Relaxed surfaces of W3CaLi4O12 (P2/c)

Miller indices refer to the conventional cell with roughly a = 14.8 Å, b = 6.0 Å, c = 5.0 Å, beta = 90.1°. A slab's termination, or an adsorbate's site, needn't be the most stable one. Unless it was free, the lattice is the bulk crystal's, which may come from another functional.

A (110) slab (4 Ca, 16 Li, 48 O and 12 W atoms), relaxed in r2SCAN:
80
Lattice="5.0564 0 0 -0.0009 16.0188 0 0 0 27.6003" pbc="T T F"
O 3.252 8.775 7.815
Li 1.464 8.343 7.878
O 0.068 6.89 8.363
O 2.973 14.229 8.481
Li 1.219 14.702 8.559
W 4.16 8.176 9.189
O 0.601 9.325 9.292
O 2.766 3.779 9.417
O 4.435 12.129 9.578
Ca 1.269 5.513 9.829
Li 1.067 11.295 9.909
W 3.681 13.68 10
O 2.764 7.194 10.077
O 0.185 14.746 10.072
O 4.294 1.678 10.451
O 3.163 9.543 10.533
O 2.124 12.773 10.794
Li 0.909 0.874 10.928
W 3.44 3.15 10.923
O 0.226 7.482 10.98
O 4.864 4.431 11.139
W 1.611 8.76 11.235
O 2.734 15.089 11.202
Li 4.025 11.063 11.411
O 1.936 2.319 11.717
O 0.81 10.266 11.74
O 2.348 4.735 11.953
O 4.716 13.158 12
W 1.208 14.183 12.005
Li 3.742 0.39 12.201
Ca 3.816 6.469 12.521
O 0.557 15.786 12.536
O 2.14 8.043 12.765
O 4.461 2.797 12.899
W 0.94 3.86 12.937
Li 1.529 11.449 13.101
O 3.347 10.875 13.291
O 1.925 13.481 13.482
O 0.417 5.388 13.685
Li 3.786 12.914 13.705
Li 1.27 0.972 13.896
O 4.638 8.499 13.915
O 3.13 0.405 14.118
O 1.708 3.012 14.309
Li 3.526 2.438 14.5
W 4.115 10.026 14.663
O 0.595 11.089 14.701
O 2.916 5.843 14.836
Ca 1.239 7.418 15.079
O 4.498 14.12 15.064
Li 1.314 13.497 15.399
O 0.34 0.728 15.601
O 2.708 9.152 15.647
W 3.846 15.723 15.595
O 4.246 3.621 15.861
O 3.119 11.567 15.883
Li 1.03 2.823 16.189
W 3.444 5.127 16.365
O 2.321 14.817 16.398
O 0.192 9.456 16.461
O 4.83 6.404 16.62
W 1.616 10.737 16.678
Li 4.146 13.013 16.672
O 2.932 1.114 16.806
O 1.892 4.343 17.067
O 0.761 12.208 17.149
O 2.292 6.692 17.524
O 4.869 15.16 17.528
W 1.375 0.207 17.6
Li 3.989 2.592 17.691
Ca 3.786 8.374 17.771
O 0.62 1.757 18.023
O 2.289 10.107 18.183
O 4.454 4.562 18.308
W 0.895 5.711 18.411
Li 3.836 15.204 19.042
O 2.082 15.677 19.119
O 4.988 6.997 19.237
Li 3.591 5.543 19.722
O 1.804 5.111 19.785

A (11-1) slab (6 Ca, 24 Li, 72 O and 18 W atoms), relaxed in r2SCAN:
120
Lattice="7.7281 0 0 -3.3089 15.3972 0 0 0 27.8683" pbc="T T F"
Li 4.696 10.887 7.722
O 2.997 10.053 7.753
O 0.605 0.783 8.349
O 0.48 11.141 8.433
Li 2.465 0.858 8.499
O -1.847 9.388 8.452
Ca 4.111 7.82 8.787
O -2.069 11.973 8.999
O 2.64 6.133 9.189
O 0.373 14.712 9.248
W 2.126 10.44 9.28
O 5.851 1.317 9.374
W -1.015 10.568 9.499
Li -1.032 13.491 9.627
W 7.559 0.591 9.92
O 3.341 1.863 9.865
O 2.706 11.956 9.968
O 3.083 9.172 10.197
O 0.612 9.666 10.246
Li 4.623 3.324 10.288
O 6.189 4.432 10.328
W 4.405 0.469 10.388
O 0.371 6.73 10.394
Li 4.364 12.832 10.439
O -2.453 14.541 10.434
O 5.373 7.038 10.518
O 0.43 1.892 10.943
W 2.099 5.755 10.854
O 2.766 14.884 10.898
O -0.348 12.229 11.072
O 3.185 4.348 11.192
W -1.125 5.901 11.208
O -1.737 10.161 11.159
Li 1.547 13.006 11.201
Li 2.176 2.659 11.276
O 0.668 4.835 11.835
O 5.051 2.052 11.947
O 2.752 7.019 11.899
Li 7.049 3.111 11.976
O 0.317 15.339 11.982
Ca 4.595 8.632 12.118
Li -1.455 14.472 12.137
Ca 1.104 8.632 12.197
O 4.773 12.443 12.281
O 2.894 10.187 12.618
O -0.777 7.402 12.719
W -1.052 11.573 12.695
Li 3.355 14.599 12.785
Li 4.137 4.339 12.934
O 5.822 5.279 12.851
O 2.246 12.831 13.017
O 2.536 2.286 13.137
O 0.183 10.447 13.296
O -2.626 15.395 13.346
W 3.499 11.626 13.464
W 4.339 1.452 13.557
O -0.733 13.048 13.642
Li 1.199 4.379 13.677
O 5.316 10.594 13.706
O 0.042 2.697 13.83
O 5.489 0.152 14.038
O 2.955 5.198 14.227
O 4.634 7.653 14.163
Li 1.024 13.868 14.192
W 1.193 1.397 14.311
W -1.277 6.621 14.404
O 4.848 2.852 14.522
O 2.04 7.8 14.572
O 2.995 0.563 14.732
O -0.023 5.416 14.851
Li -1.915 13.908 14.934
O 4.129 12.968 15.017
Li 6.595 3.648 15.084
O 2.999 10.845 15.149
W 3.275 6.673 15.173
O -0.672 8.06 15.25
O 5.177 5.804 15.587
Li 3.677 3.775 15.731
Ca 1.118 9.614 15.672
Ca 5.355 9.615 15.75
O 0.481 0.797 15.921
O 1.905 2.908 15.887
Li 2.901 15.136 15.892
O -0.53 11.228 15.969
O 1.554 13.412 16.034
Li 3.355 0.191 16.592
Li 0.675 5.24 16.667
O 3.959 8.086 16.709
W 3.347 12.346 16.66
O -0.963 13.899 16.676
O 2.57 6.018 16.796
O 5.101 0.957 16.925
O -0.544 3.362 16.97
W 0.123 12.492 17.014
O 4.578 11.208 17.35
O 4.676 3.706 17.434
Li 5.587 5.414 17.43
W 1.126 2.38 17.481
O 1.851 11.517 17.474
O 3.762 13.814 17.54
O 1.61 8.581 17.622
Li -2.4 14.923 17.58
O -0.86 9.075 17.671
W 5.7 2.259 17.948
O -0.484 6.29 17.9
O 2.191 0.986 18.003
Li 3.255 4.755 18.241
W 3.238 7.679 18.37
O -0.32 1.532 18.494
O 1.849 3.535 18.62
W 0.097 7.807 18.588
O -0.417 12.114 18.679
O 4.291 6.273 18.869
Ca -1.889 10.427 19.081
Li 3.066 1.992 19.37
O 1.742 7.105 19.436
O 4.069 8.859 19.417
O 4.926 2.067 19.519
Li 5.255 7.36 20.146
O -0.775 8.194 20.115

A (11-1) slab (10 Ca, 40 Li, 120 O and 30 W atoms), relaxed in r2SCAN:
200
Lattice="7.7281 0 0 -3.3089 15.3972 0 0 0 35.2764" pbc="T T F"
O 3.069 10.121 7.701
Li 4.806 10.871 7.732
O 0.569 0.752 8.325
O 0.55 11.159 8.444
Li 2.435 0.827 8.504
O -1.736 9.373 8.477
Ca 4.245 7.789 8.798
O -1.999 11.94 9.048
O 2.665 6.181 9.143
W 2.235 10.464 9.254
O 0.366 14.719 9.268
O 5.827 1.323 9.373
W -0.906 10.554 9.526
Li -0.996 13.474 9.661
W 7.537 0.573 9.905
O 3.306 1.868 9.857
O 2.776 11.997 9.939
O 3.26 9.234 10.142
O 0.75 9.654 10.227
Li 4.56 3.351 10.269
W 4.386 0.494 10.397
O 6.178 4.39 10.376
O 0.377 6.747 10.422
Li 4.442 12.795 10.409
O -2.459 14.535 10.425
O 5.435 7.003 10.55
W 2.095 5.821 10.801
O 0.407 1.888 10.908
O 2.75 14.902 10.906
O -0.273 12.213 11.099
Li 2.122 2.706 11.239
O 3.135 4.374 11.153
O -1.583 10.106 11.205
Li 1.608 13.028 11.154
W -1.103 5.833 11.283
O 0.666 4.866 11.841
O 2.792 7.071 11.828
Li 6.91 3.015 11.906
O 5 2.065 11.95
O 0.302 15.349 11.999
Ca 4.657 8.632 12.092
Li -1.463 14.456 12.134
Ca 1.091 8.629 12.216
O 4.846 12.398 12.237
O 2.954 10.184 12.606
W -0.98 11.557 12.73
O -0.773 7.395 12.791
Li 3.356 14.62 12.778
Li 4.104 4.329 12.896
O 5.814 5.256 12.895
O 2.307 12.84 12.967
O 2.477 2.296 13.096
O -2.631 15.395 13.327
O 0.264 10.459 13.364
W 3.559 11.635 13.423
W 4.294 1.43 13.571
O -0.084 2.675 13.722
Li 1.179 4.398 13.665
O -0.698 13.052 13.656
O 5.38 10.62 13.759
O 5.493 0.173 14.041
O 4.648 7.692 14.143
Li 1.066 13.836 14.124
W 1.135 1.466 14.233
O 2.953 5.219 14.172
O 1.973 7.801 14.381
O 4.746 2.855 14.526
W -1.262 6.659 14.482
O 2.966 0.573 14.727
Li 6.492 3.685 14.944
O -0.031 5.416 14.858
O 4.171 13.039 14.942
Li -1.885 14.013 14.883
W 3.237 6.746 15.063
O 3.047 10.921 15.136
O -0.67 8.07 15.39
O 5.151 5.856 15.609
O 1.737 2.954 15.723
Li 3.492 3.842 15.676
Ca 1.274 9.575 15.685
Li 3.086 15.308 15.823
O 0.439 0.842 15.868
Ca 5.376 9.63 15.852
O 1.533 13.328 15.941
O -0.364 11.148 16.144
O 3.654 8.25 16.527
Li 3.431 0.163 16.588
Li 0.802 5.18 16.649
W 3.449 12.417 16.588
O 2.509 6.12 16.678
O -1.044 13.802 16.65
O 6.942 3.24 16.802
O 5.193 0.945 16.996
W 0.197 12.576 17.045
O 4.724 11.383 17.264
W 1.042 2.332 17.363
O 4.358 3.61 17.422
Li 5.601 5.353 17.442
O 3.701 13.973 17.429
O 2.022 11.552 17.518
O -0.368 6.173 17.847
O 1.312 8.594 17.758
Li -2.267 14.793 17.835
O 2.285 1.139 17.855
W 5.601 2.417 17.913
O -1.39 8.764 18.013
W 3.137 7.571 18.232
O 1.45 3.804 18.28
O -0.299 1.509 18.475
O 4.377 6.345 18.626
O 0.825 14.027 18.598
Li 2.532 14.966 18.627
Li 3.212 4.586 18.689
W -0.116 7.73 18.689
O -0.32 11.896 18.75
O 3.698 8.998 19.132
O 1.801 6.818 19.335
O 6.204 3.907 19.408
Ca -2.042 10.517 19.425
Li 0.248 4.838 19.453
Li 3.151 0.907 19.6
O 4.906 1.795 19.554
Ca 2.06 10.571 19.591
O -1.817 14.29 19.668
O 4.004 12.077 19.886
O 0.287 9.226 20.14
W 0.097 13.4 20.214
Li 0.151 1.064 20.333
O -0.837 7.107 20.334
Li 5.219 6.134 20.394
O 3.365 14.731 20.418
O 3.677 4.176 20.55
O 1.897 1.894 20.75
W 4.596 13.487 20.794
O 1.361 12.345 20.895
W 5.508 3.284 21.044
O -1.314 12.455 21.133
O 0.38 14.927 21.104
O 1.15 4.576 21.236
Li 2.268 6.31 21.153
O -2.047 9.527 21.517
Li 5.464 0.351 21.612
O 6.726 2.074 21.555
O 4.032 7.094 21.621
W 2.349 3.319 21.706
O 5.964 4.751 21.95
W -0.225 8.511 21.854
O 3.07 9.687 21.912
O 4.166 2.453 22.18
O 1.027 7.307 22.309
Li 2.539 0.42 22.38
O -2.48 14.89 22.382
Li -0.023 5.527 22.499
W 4.313 8.589 22.546
O 4.107 12.751 22.485
O 0.38 9.962 22.67
O -1.512 7.748 23.039
Li 4.797 5.69 23.143
Ca 2.243 11.517 23.061
Ca -1.323 11.514 23.185
O 1.643 2.684 23.326
O 3.031 4.798 23.278
Li -0.267 1.734 23.371
O 0.542 13.075 23.448
O 2.668 15.28 23.436
Li 4.521 2.043 24.037
W 4.437 14.313 23.993
O 3.508 0.376 24.123
Li 1.725 7.119 24.122
O 4.917 10.04 24.071
O 3.607 7.933 24.177
O 6.235 2.861 24.368
O 0.584 5.244 24.37
W 1.239 14.325 24.475
O -2.101 13.143 24.726
O 0.465 0.359 24.901
W 2.257 4.255 24.879
O 5.793 5.611 24.851
Li -1.108 7.351 24.867
O 2.957 13.399 24.854
Li 2.083 1.398 25.007
O 2.583 10.492 25.049
O 0.074 10.912 25.134
O 0.558 8.149 25.338
O 3.337 2.881 25.419
W -0.895 4.177 25.372
Li 4.33 6.673 25.616
W 4.24 9.592 25.75
O 0.816 3.426 25.903
O 2.968 5.428 26.008
W 1.099 9.683 26.022
O 0.669 13.966 26.133
O 5.333 8.206 26.229
Ca -0.911 12.357 26.479
Li 4.208 3.922 26.773
O 2.784 8.987 26.832
O 5.07 10.774 26.8
O 6.073 3.997 26.951
Li -1.473 9.275 27.544
O 0.265 10.025 27.575

A (121) slab (10 Ca, 40 Li, 120 O and 30 W atoms), relaxed in r2SCAN:
200
Lattice="11.6801 0 0 4.3771 15.1276 0 0 0 30.4083" pbc="T T F"
O 3.717 10.338 7.432
Li 8.753 12.974 7.761
O 9.138 14.678 8.308
O 7.853 11.544 8.371
O 14.209 12.296 8.947
W 3.834 11.071 8.976
O 5.289 12.193 9.047
O 10.866 4.386 9.379
O 5.528 9.719 9.531
O 3.775 1.865 9.554
O 8.87 1.987 9.692
W 7.03 10.79 9.744
W 4.827 0.444 9.818
O 6.342 1.695 9.791
Ca 12.957 8.411 9.783
Li 12.724 12.882 9.939
O 11.228 9.87 9.962
Li 15.161 13.636 10.038
Li 6.452 13.592 10.111
O 9.462 6.629 10.228
O 2.937 6.715 10.24
O 2.995 9.763 10.154
Li 10.5 2.661 10.346
O 8.148 9.55 10.282
W 7.921 0.79 10.621
Li 8.009 3.593 10.645
O 10.849 14.585 10.593
Li 2.455 2.536 10.72
Li 4.998 3.105 10.652
O 13.475 14.517 10.665
W 10.62 5.413 10.768
O 12.16 6.631 10.839
O 4.959 14.559 10.845
O 8.06 14.574 10.892
Ca 4.684 8.161 10.954
O 6.925 11.943 11.129
O 3.322 4.172 11.378
W 2.173 5.565 11.443
O 3.736 11.862 11.395
O 9.992 11.898 11.367
O 6.416 4.195 11.545
O 12.697 11.749 11.498
O 12.387 4.376 11.599
W 11.17 10.6 11.562
O 9.502 4.215 11.691
Ca 8.599 7.966 11.894
O 4.776 1.449 12.048
O 11.091 1.68 11.97
O 12.853 9.372 12.079
O 2.076 1.433 12.233
O 7.924 1.547 12.212
W 14.375 10.591 12.206
Li 5.392 12.444 12.243
Li 10.782 13.532 12.22
Li 8.393 12.356 12.279
W 0.511 0.324 12.385
Li 13.808 13.486 12.441
O 6.555 9.15 12.522
O 5.188 6.444 12.577
O 10.261 9.288 12.591
O 3.783 9.25 12.714
O 10.399 6.271 12.814
W 3.703 0.204 12.93
O 2.379 6.401 12.983
Li 6.296 2.115 13.118
Li 12.128 3.179 13.078
W 6.219 5.054 13.089
O 7.784 6.2 13.135
O 6.488 14.246 13.111
Li 9.537 2.129 13.159
Li 3.494 3.088 13.194
O 9.204 13.981 13.303
O 15.424 14.268 13.297
Ca 12.128 7.695 13.509
O 12.246 14.011 13.504
O 14.166 11.457 13.74
W 9.393 5.053 13.827
O 8.261 11.154 13.849
O 11.054 11.279 13.798
O 5.1 3.861 13.937
O 5.637 11.418 13.886
O 7.803 3.965 13.983
O 10.504 3.67 14.093
W 6.724 9.997 14.055
O 1.967 3.667 14.264
Ca 4.056 7.482 14.401
O 0.464 1.031 14.453
O 3.667 1.137 14.451
O 8.363 8.894 14.6
W 9.92 10.102 14.65
O 6.722 1.148 14.74
Li 12.594 12.075 14.681
Li 6.575 13.073 14.697
O 9.425 0.937 14.766
Li 4.02 11.884 14.877
Li 9.615 13.025 15
W 12.27 14.948 15.019
O 13.88 8.766 15.052
O 5.892 5.871 15.215
O 12.39 5.951 15.219
O 5.787 8.834 15.193
O 10.969 8.754 15.19
Li 2.065 1.68 15.408
O 9.479 5.939 15.356
W 15.466 14.884 15.39
Li 7.659 2.82 15.531
O 13.934 13.767 15.642
Li 5.104 1.632 15.712
Li 10.766 2.629 15.727
O 4.957 13.557 15.668
W 1.759 4.603 15.759
O 3.316 5.811 15.808
Ca 7.623 7.223 16.008
O 8.012 13.567 15.957
O 11.215 13.673 15.955
O 9.712 11.038 16.144
O 12.855 11.034 16.315
W 4.955 4.708 16.353
O 3.876 10.74 16.425
O 6.043 3.286 16.522
O 6.579 10.844 16.471
O 12.305 3.426 16.611
O 3.418 3.551 16.559
W 13.966 9.652 16.581
O 9.193 3.248 16.669
O 11.113 0.694 16.904
Ca 11.231 7.01 16.899
O 7.935 0.437 17.111
O 2.476 0.723 17.105
Li 8.185 11.616 17.214
Li 13.822 12.576 17.249
O 5.191 0.459 17.297
O 3.896 8.505 17.273
W 5.46 9.65 17.319
Li 11.231 11.526 17.33
Li 5.384 12.59 17.29
O 9.3 8.304 17.425
W 7.976 14.501 17.478
O 12.96 8.433 17.594
O 7.896 5.454 17.694
O 13.098 5.417 17.817
O 6.491 8.26 17.832
O 5.124 5.555 17.886
Li 9.551 1.219 17.968
W 11.168 14.381 18.023
Li 3.287 2.349 18.129
Li 0.897 1.173 18.188
Li 6.288 2.261 18.165
W 8.984 4.113 18.202
O 15.436 13.158 18.197
O 9.603 13.272 18.176
O 10.507 5.333 18.33
O 12.268 13.024 18.438
O 6.903 13.256 18.36
Ca 3.08 6.739 18.514
O 13.857 10.489 18.717
W 12.189 4.104 18.846
O 10.972 10.329 18.809
O 10.663 2.955 18.91
O 5.263 10.509 18.864
O 1.687 2.807 19.041
O 7.943 2.843 19.013
W 9.507 9.14 18.965
O 8.357 10.532 19.03
O 4.755 2.761 19.279
O 3.619 0.131 19.516
Ca 6.995 6.544 19.454
O 6.72 0.145 19.563
O 11.199 8.074 19.569
W 12.739 9.291 19.641
O 9.884 0.188 19.743
Li 9.224 12.169 19.688
O 0.83 0.119 19.816
Li 3.67 11.112 19.763
Li 6.681 11.599 19.757
W 15.438 13.914 19.787
O 3.531 5.154 20.126
Li 12.86 12.044 20.062
O 8.742 7.99 20.168
O 13.897 8.075 20.18
Li 5.227 1.112 20.297
O 8.684 4.942 20.254
Li 8.198 1.069 20.37
O 12.131 4.835 20.447
Li 10.635 1.822 20.47
Ca 10.403 6.294 20.625
O 5.337 13.01 20.617
W 6.852 14.261 20.59
W 4.649 3.914 20.665
O 14.489 12.718 20.716
O 6.151 4.986 20.878
O 7.905 12.84 20.854
O 12.494 10.318 21.029
O 6.39 2.511 21.361
W 7.845 3.634 21.432
O 9.15 2.409 21.461
O 3.826 3.161 22.037
O 2.541 0.026 22.101
Li 2.927 1.731 22.647
O 7.962 4.366 22.977

A (210) slab (6 Ca, 24 Li, 72 O and 18 W atoms), relaxed in r2SCAN with the first 82 atoms held:
120
Lattice="5.0564 0 0 -0.0009 18.9492 0 0 0 33.7146" pbc="T T F"
O 0.753 15.559 11.836
O 0.036 12.707 12.045
Li 1.282 3.864 12.11
O 3.127 3.289 12.475
O 1.929 0.316 12.722
Li 1.448 17.15 12.792
Li 3.773 18.69 13.087
O 5.02 9.847 13.152
O 3.281 16.645 13.223
O 4.302 6.996 13.36
W 3.557 8.623 13.354
O 2.027 13.762 13.533
Li 1.079 6.457 13.747
O 0.283 4.058 13.79
O 2.491 10.398 13.854
Ca 3.792 12.283 13.882
O 4.458 1.327 14.012
W 3.792 2.983 14.104
O 2.01 8.071 14.292
Li 1.246 0.836 14.483
O 0.517 17.293 14.49
O 4.555 14.569 14.563
O 2.811 4.789 14.723
W 4.026 16.25 14.801
W 1.029 9.909 14.995
O 2.245 2.421 15.074
O 0.501 11.591 15.234
Li 3.811 6.374 15.314
O 4.538 8.866 15.307
O 3.045 18.089 15.505
W 1.264 4.228 15.693
O 0.599 5.883 15.785
Ca 1.264 13.876 15.915
O 2.564 15.762 15.942
Li 3.977 0.753 16.05
O 4.773 3.152 16.007
O 3.029 12.398 16.264
O 0.754 0.215 16.436
W 1.498 17.537 16.443
O 1.774 9.514 16.574
O 0.036 16.312 16.645
Li 1.282 7.469 16.71
Li 3.607 9.009 17.005
O 3.127 6.894 17.075
O 1.929 3.921 17.322
Li 1.449 1.806 17.392
Li 3.774 3.346 17.687
O 3.282 1.301 17.823
O 5.02 13.452 17.752
O 4.302 10.601 17.96
W 3.557 12.228 17.954
O 2.027 17.367 18.133
Li 1.079 10.062 18.347
O 0.283 7.663 18.39
O 2.491 14.003 18.454
Ca 3.792 15.888 18.482
O 4.458 4.933 18.612
W 3.792 6.588 18.704
O 2.01 11.676 18.892
O 0.518 1.949 19.09
Li 1.246 4.441 19.083
O 4.555 18.174 19.163
O 2.811 8.394 19.323
W 4.027 0.906 19.401
W 1.029 13.514 19.595
O 2.245 6.026 19.674
O 0.501 15.196 19.834
Li 3.811 9.98 19.914
O 4.538 12.471 19.907
O 3.046 2.744 20.105
W 1.264 7.833 20.293
O 0.599 9.488 20.385
O 2.565 0.418 20.542
Ca 1.264 17.481 20.515
Li 3.977 4.359 20.65
O 4.773 6.757 20.607
O 3.029 16.003 20.864
W 1.499 2.193 21.043
O 0.754 3.82 21.036
O 0.037 0.968 21.245
O 1.774 13.119 21.174
Li 3.607 12.614 21.605
O 3.025 18.499 7.827
Li 1.753 0.862 8.237
Li 1.528 13.415 8.385
O 3.244 12.925 8.564
O 0.235 0.469 9.186
O 4.507 16.703 9.39
W 3.772 18.311 9.405
O 4.778 11.095 9.889
O 0.524 13.777 9.857
O 2.72 1.185 9.995
Li 1.165 16.229 10.036
W 4.051 12.693 10.118
O 2.236 17.771 10.466
O 3.03 14.491 10.902
Li 3.806 2.369 10.973
W 1.227 0.616 11.099
O 0.614 2.298 11.239
O 2.586 12.16 11.264
Li 3.942 16.107 11.398
O 4.747 18.543 11.42
Ca 1.274 10.396 11.45
O 2.914 8.767 11.707
W 1.5 13.931 11.845
O 1.971 7.669 21.919
Li 3.686 7.13 22.023
O 4.956 17.036 22.336
O 4.284 14.147 22.47
W 3.55 15.78 22.558
O 2.137 2.048 22.689
Li 1.052 13.984 22.669
Ca 3.718 0.392 22.915
O 2.384 17.56 23.074
O 2.064 15.206 23.6
W 0.93 17.13 24.266
O 4.504 15.978 24.475
O 0.226 18.725 24.487
Li 2.988 15.518 25.388
O 1.76 16.828 25.781

A (111) slab (6 Ca, 24 Li, 72 O and 18 W atoms), relaxed in r2SCAN with the first 50 atoms held:
120
Lattice="7.7281 0 0 3.3077 15.3969 0 0 0 27.3275" pbc="T T F"
O 10.402 14.432 11.385
Ca 3.457 7.726 11.704
O 9.209 11.703 11.655
Li 5.662 13.437 11.711
O 5.832 6.198 11.757
Li 5.374 1.96 11.912
Ca 7.578 7.671 11.919
O 5.204 9.199 11.867
O 1.827 3.694 11.969
O 0.634 0.965 12.238
Li 3.247 12.194 12.409
O 7.4 13.944 12.46
Li 2.378 1.774 12.64
O 6.569 3.506 12.704
O 6.344 11.148 12.727
W 5.326 4.772 12.936
O 9.549 8.834 12.936
O 3.503 5.868 13.043
Li 8.03 11.996 13.18
O 5.811 0.682 13.339
O 4.506 13.736 13.274
O 8.55 5.876 13.369
W 3.244 14.996 13.377
W 2.094 4.636 13.466
O 4.013 3.565 13.565
O 3.715 10.882 13.762
W 5.633 9.811 13.861
O 6.905 8.572 13.958
O 9.644 13.765 13.989
W 7.791 14.849 13.95
O 3.222 0.711 14.054
Li 7.425 2.451 14.147
O 4.225 8.579 14.284
O 5.907 5.613 14.392
W 2.401 9.675 14.391
O 1.383 3.3 14.6
O 8.887 10.942 14.623
Li 5.349 12.674 14.688
O 0.328 0.503 14.867
Li 4.481 2.254 14.918
O 7.094 13.483 15.089
Ca 7.877 6.777 15.408
O 5.901 10.753 15.359
Li 10.082 12.487 15.415
O 2.523 5.249 15.461
Li 2.066 1.011 15.616
Ca 4.27 6.721 15.624
O 1.896 8.249 15.571
O 6.247 2.745 15.673
O 5.053 0.015 15.942
Li 3.309 3.622 7.926
O 1.554 6.975 7.928
O 5.022 4.527 8.285
Ca 3.33 8.363 8.396
Li 9 13.845 8.404
O 3.736 1.874 8.586
O 10.625 14.805 8.782
O 2.009 4.492 8.937
O 9.422 12.048 8.921
Li 5.462 2.705 9.129
O 6.871 6.748 9.114
O 5.019 9.811 9.131
W 8.666 5.909 9.233
O 7.745 14.747 9.464
O 1.395 1.572 9.628
W 5.512 5.481 9.709
O 4.269 6.828 9.656
Li 3.524 12.99 9.651
W 3.211 0.614 9.797
O 7.286 4.566 9.889
O 2.271 9.529 9.943
O 6.999 11.758 9.943
W 7.783 0.381 10.201
W 8.805 10.874 10.162
O 6.519 1.656 10.308
O 5.186 14.701 10.274
Li 2.889 3.595 10.435
O 7.475 9.538 10.599
W 5.678 10.542 10.591
O 1.556 6.666 10.71
O 4.713 4.192 10.876
O 4.475 11.866 10.888
Li 8.587 13.797 11.007
Li 7.79 3.22 11.145
O 3.681 1.376 11.311
O 4.046 13.071 16.017
Li 7.666 11.228 16.182
Li 6.869 0.651 16.321
O 3.252 2.582 16.439
O 3.014 10.255 16.451
O 6.171 7.781 16.617
W 2.05 3.905 16.737
O 7.981 4.909 16.729
Li 4.838 10.852 16.893
O 8.937 12.792 17.02
W 7.672 14.067 17.126
O 5.85 15.143 17.054
W 6.65 3.573 17.165
O 0.728 2.689 17.385
O 5.457 4.918 17.384
O 8.17 9.881 17.439
W 4.516 13.833 17.53
W 2.216 8.966 17.619
Li 4.203 1.458 17.677
O 3.458 7.619 17.671
O 6.333 12.875 17.7
O 3.29 15.098 17.864
W 6.79 8.538 18.095
O 2.708 4.637 18.196
O 8.584 7.699 18.213
Li 9.994 11.742 18.198
O 6.034 2.399 18.407
O 5.719 9.955 18.391
O 8.138 15.039 18.546
O 3.992 12.573 18.741
Li 6.456 0.603 18.924
Ca 4.397 6.084 18.931
O 2.705 9.921 19.043
O 6.174 7.473 19.4
Li 4.418 10.826 19.402

A (111) slab (6 Ca, 24 Li, 72 O and 18 W atoms), relaxed in r2SCAN with the first 48 atoms held:
120
Lattice="7.7281 0 0 3.3077 15.3969 0 0 0 26.2423" pbc="T T F"
O 9.209 11.703 11.112
O 5.832 6.198 11.214
Ca 3.457 7.726 11.161
Li 5.662 13.437 11.169
O 5.204 9.199 11.324
Li 5.374 1.96 11.37
O 1.827 3.694 11.426
Ca 7.578 7.671 11.377
O 0.634 0.965 11.695
Li 3.247 12.194 11.867
O 7.4 13.944 11.918
Li 2.378 1.774 12.097
O 6.569 3.506 12.161
O 6.344 11.148 12.185
W 5.326 4.772 12.394
O 9.549 8.834 12.393
O 3.503 5.868 12.501
Li 8.03 11.996 12.638
O 4.506 13.736 12.731
O 5.811 0.682 12.796
O 8.55 5.876 12.826
W 3.244 14.996 12.835
W 2.094 4.636 12.924
O 4.013 3.565 13.023
O 3.715 10.882 13.219
W 5.633 9.811 13.319
O 6.905 8.572 13.416
O 9.644 13.765 13.446
W 7.791 14.849 13.408
O 3.222 0.711 13.511
Li 7.425 2.451 13.605
O 4.225 8.579 13.742
O 5.907 5.613 13.849
W 2.401 9.675 13.849
O 1.383 3.3 14.058
O 8.887 10.942 14.081
Li 5.349 12.674 14.145
O 0.328 0.503 14.324
Li 4.481 2.254 14.376
O 7.094 13.483 14.547
O 5.901 10.753 14.816
O 2.523 5.249 14.918
Ca 7.877 6.777 14.865
Li 10.082 12.487 14.873
O 1.896 8.249 15.028
Li 2.066 1.011 15.074
O 6.247 2.745 15.13
Ca 4.27 6.721 15.081
O 1.636 7.024 7.396
Li 2.051 2.716 7.712
O 5.179 4.421 7.758
O 3.629 1.643 7.93
Ca 3.439 8.308 7.857
Li 7.783 12.926 8.164
O 10.651 14.731 8.24
Li 5.301 2.55 8.333
O 1.895 4.452 8.342
O 9.324 11.768 8.305
O 6.91 6.714 8.474
O 5.065 9.829 8.585
W 8.665 5.956 8.66
Li 3.286 12.893 8.947
O 1.364 1.509 9.023
O 7.675 14.59 8.982
O 4.325 6.768 9.09
W 5.558 5.391 9.164
W 3.185 0.512 9.279
O 7.319 4.619 9.482
O 6.998 11.76 9.454
W 7.722 0.311 9.64
O 2.406 9.441 9.553
O 6.476 1.612 9.677
W 8.868 10.709 9.694
O 5.141 14.669 9.785
Li 2.904 3.86 9.895
O 7.488 9.488 10.023
W 5.652 10.569 10.068
O 1.569 6.672 10.158
O 4.408 11.848 10.301
O 4.694 4.192 10.367
Li 8.602 13.774 10.51
Li 7.787 3.186 10.621
O 3.688 1.354 10.739
O 10.353 14.403 10.863
O 5.103 0.044 15.379
O 4.04 13.094 15.503
Li 7.669 11.261 15.621
Li 6.854 0.673 15.733
O 3.32 2.599 15.941
O 3.033 10.255 15.876
O 6.158 7.776 16.084
W 2.075 3.878 16.175
O 7.968 4.96 16.219
Li 4.824 10.587 16.347
W 6.588 3.739 16.548
O 5.894 15.176 16.458
O 8.98 12.835 16.566
W 7.733 14.136 16.602
O 5.322 5.006 16.689
O 0.729 2.688 16.788
O 8.137 9.828 16.76
W 4.543 13.936 16.963
W 2.17 9.057 17.078
O 3.402 7.68 17.152
O 6.364 12.939 17.219
Li 4.442 1.554 17.295
O 3.361 15.254 17.26
W 6.79 8.491 17.583
O 2.663 4.618 17.657
O 8.546 7.733 17.768
O 6.132 2.679 17.938
O 5.833 9.995 17.901
Li 10.155 11.898 17.909
O 8.112 15.113 18.003
Li 7.672 1.521 18.078
O 4.098 12.804 18.313
Ca 4.289 6.14 18.385
O 2.548 10.026 18.485
Li 5.677 11.732 18.53
O 6.092 7.424 18.846
